Relaxed structures from a DFT study of Pt on Si's site next to interstitial F in Si (Fd-3m)

They can include metastable forms, forms that only their symmetry keeps from distorting, and reference structures, such as a clean host or a free molecule. Many lattices were held, and may come from another functional. Learned potentials proposed many of the starting structures, and made any amorphous part.

A supercell with the defect (1 F, 1 Pt and 215 Si atoms, charge +1), relaxed in r2SCAN:
217
Lattice="16.3327 0 0 0 0 16.3327 0 -16.3327 0" pbc="T T T"
Si 6.143 -15.697 0.643
Si 8.803 -2.024 0.643
Si 0.68 -15.655 0.674
Si 11.563 -15.655 0.677
Si 3.408 -12.939 0.675
Si 8.845 -12.936 0.677
Si 14.288 -12.935 0.68
Si 0.67 -10.225 0.687
Si 6.123 -10.213 0.682
Si 11.564 -10.211 0.68
Si 3.371 -7.529 0.712
Si 8.845 -7.486 0.674
Si 14.274 -7.496 0.687
Si 0.638 -4.796 0.712
Si 11.561 -4.759 0.676
Si 14.286 -2.043 0.682
Si 6.081 -4.838 0.754
Si 3.329 -2.085 0.754
Si 4.767 -14.317 2.013
Si 10.206 -14.293 2.038
Si 15.653 -14.292 2.039
Si 2.042 -11.58 2.041
Si 7.486 -11.574 2.038
Si 12.929 -11.57 2.039
Si 15.645 -8.854 2.043
Si 10.207 -8.846 2.039
Si 12.92 -6.125 2.041
Si 10.182 -3.4 2.013
Si 7.484 -0.683 2.047
Si 12.926 -0.68 2.038
Si 4.759 -8.87 2.056
Si 7.501 -6.169 2.085
Si 2.021 -6.145 2.061
Si 4.735 -3.431 2.106
Si 15.629 -3.408 2.056
Si 1.998 -0.666 2.085
Si 3.409 -15.655 3.403
Si 8.847 -15.652 3.403
Si 14.291 -15.655 3.399
Si 0.68 -12.935 3.403
Si 6.125 -12.948 3.388
Si 11.568 -12.931 3.398
Si 3.396 -10.225 3.413
Si 8.844 -10.208 3.399
Si 14.287 -10.212 3.404
Si 0.664 -7.502 3.418
Si 6.11 -7.508 3.424
Si 11.564 -7.486 3.403
Si 3.371 -4.796 3.445
Si 8.845 -4.758 3.403
Si 14.274 -4.77 3.413
Si 0.659 -2.057 3.424
Si 6.123 -2.043 3.409
Si 11.552 -2.041 3.388
Si 2.044 -14.292 4.763
Si 7.487 -14.291 4.761
Si 12.935 -14.288 4.755
Si 4.765 -11.583 4.762
Si 10.211 -11.564 4.755
Si 15.653 -11.57 4.763
Si 2.04 -8.854 4.77
Si 7.488 -8.852 4.769
Si 12.929 -8.846 4.763
Si 4.759 -6.14 4.787
Si 10.207 -6.123 4.763
Si 15.645 -6.127 4.771
Si 2.027 -3.408 4.787
Si 7.484 -3.404 4.768
Si 12.916 -3.402 4.762
Si 4.763 -0.683 4.768
Si 10.208 -0.68 4.761
Si 15.647 -0.678 4.769
Si 0.684 -15.655 6.124
Si 6.126 -15.651 6.124
Si 11.578 -15.65 6.112
Si 3.403 -12.935 6.128
Si 8.849 -12.921 6.112
Si 14.293 -12.931 6.122
Si 0.679 -10.212 6.129
Si 6.122 -10.205 6.121
Si 11.569 -10.206 6.122
Si 3.396 -7.496 6.142
Si 8.844 -7.482 6.124
Si 14.287 -7.487 6.129
Si 0.67 -4.77 6.142
Si 6.123 -4.765 6.13
Si 11.564 -4.763 6.128
Si 3.401 -2.043 6.13
Si 8.848 -2.041 6.124
Si 14.294 -2.044 6.121
Si 4.767 -14.292 7.487
Si 10.223 -14.276 7.461
Si 15.66 -14.288 7.481
Si 2.044 -11.57 7.487
Si 7.493 -11.551 7.467
Si 12.936 -11.564 7.48
Si 4.765 -8.845 7.5
Si 10.211 -8.839 7.481
Si 15.653 -8.846 7.487
Si 2.042 -6.125 7.496
Si 7.486 -6.122 7.49
Si 12.929 -6.122 7.487
Si 4.766 -3.401 7.489
Si 10.207 -3.4 7.487
Si 15.654 -3.402 7.5
Si 2.045 -0.68 7.49
Si 7.49 -0.676 7.482
Si 12.948 -0.673 7.467
Si 14.304 -15.65 8.837
Si 8.865 -15.635 8.817
Si 0.685 -12.931 8.847
Si 6.128 -12.901 8.817
Si 11.577 -12.922 8.838
Si 8.849 -10.195 8.837
Si 14.293 -10.206 8.847
Si 11.568 -7.482 8.847
Si 6.129 -2.037 8.844
Si 11.598 -2.038 8.817
Si 3.406 -15.655 8.852
Si 3.403 -10.211 8.852
Si 0.68 -7.486 8.852
Si 6.125 -7.471 8.864
Si 3.407 -4.759 8.855
Si 8.845 -4.76 8.852
Si 14.288 -4.763 8.852
Si 0.695 -2.042 8.864
Si 2.045 -14.293 10.209
Si 12.954 -14.276 10.192
Si 7.519 -14.234 10.151
Si 4.767 -11.571 10.208
Si 15.66 -11.564 10.204
Si 10.223 -11.545 10.192
Si 2.044 -8.846 10.209
Si 7.487 -8.844 10.208
Si 12.935 -8.839 10.204
Si 4.767 -6.096 10.234
Si 10.206 -6.122 10.209
Si 15.653 -6.123 10.209
Si 2.07 -3.4 10.234
Si 7.494 -3.381 10.212
Si 12.929 -3.4 10.209
Si 4.785 -0.673 10.211
Si 15.655 -0.68 10.208
Si 10.265 -0.647 10.151
Si 6.153 -15.575 11.49
Si 8.925 -2.014 11.49
Si 0.68 -15.652 11.569
Si 11.599 -15.635 11.551
Si 3.406 -12.936 11.571
Si 8.865 -12.9 11.551
Si 14.304 -12.921 11.567
Si 0.684 -10.208 11.572
Si 6.126 -10.208 11.568
Si 11.578 -10.195 11.567
Si 3.409 -7.486 11.571
Si 8.847 -7.487 11.569
Si 14.291 -7.482 11.571
Si 0.68 -4.758 11.571
Si 11.563 -4.76 11.571
Si 6.143 -4.727 11.613
Si 3.44 -2.024 11.613
Si 14.292 -2.041 11.568
Si 7.685 -0.482 12.731
Si 4.786 -14.295 12.922
Si 15.655 -14.292 12.929
Si 10.265 -14.234 12.897
Si 2.045 -11.573 12.93
Si 7.491 -11.565 12.925
Si 12.948 -11.551 12.922
Si 4.763 -8.851 12.932
Si 15.647 -8.852 12.927
Si 10.208 -8.844 12.929
Si 1.998 -6.169 12.915
Si 7.484 -6.13 12.932
Si 12.926 -6.122 12.929
Si 10.204 -3.381 12.922
Si 15.648 -3.404 12.932
Si 2.036 -0.683 12.932
Si 12.934 -0.676 12.925
Si 4.707 -3.46 12.996
F 6.742 -1.426 13.674
Si 3.44 -15.697 14.273
Si 14.292 -15.651 14.29
Si 8.925 -15.575 14.263
Si 0.695 -12.948 14.291
Si 6.129 -12.928 14.286
Si 11.598 -12.901 14.287
Si 3.401 -10.213 14.293
Si 8.848 -10.208 14.29
Si 14.294 -10.205 14.293
Si 0.659 -7.508 14.306
Si 6.123 -7.492 14.292
Si 11.552 -7.471 14.291
Si 3.329 -4.838 14.334
Si 14.286 -4.765 14.293
Si 8.803 -4.727 14.273
Si 0.674 -2.043 14.293
Si 11.572 -2.037 14.286
Pt 5.118 -3.048 15.297
Si 2.07 -14.317 15.649
Si 7.494 -14.295 15.63
Si 12.929 -14.292 15.649
Si 4.766 -11.572 15.65
Si 10.207 -11.571 15.649
Si 10.182 -6.096 15.649
Si 12.927 -3.401 15.65
Si 10.204 -0.673 15.63
Si 15.654 -11.583 15.651
Si 2.027 -8.87 15.657
Si 7.484 -8.851 15.653
Si 12.916 -8.845 15.651
Si 4.735 -6.19 15.68
Si 15.629 -6.14 15.657
Si 7.42 -3.46 15.709
Si 1.977 -3.431 15.68
Si 4.707 -0.746 15.709
Si 15.648 -0.683 15.653
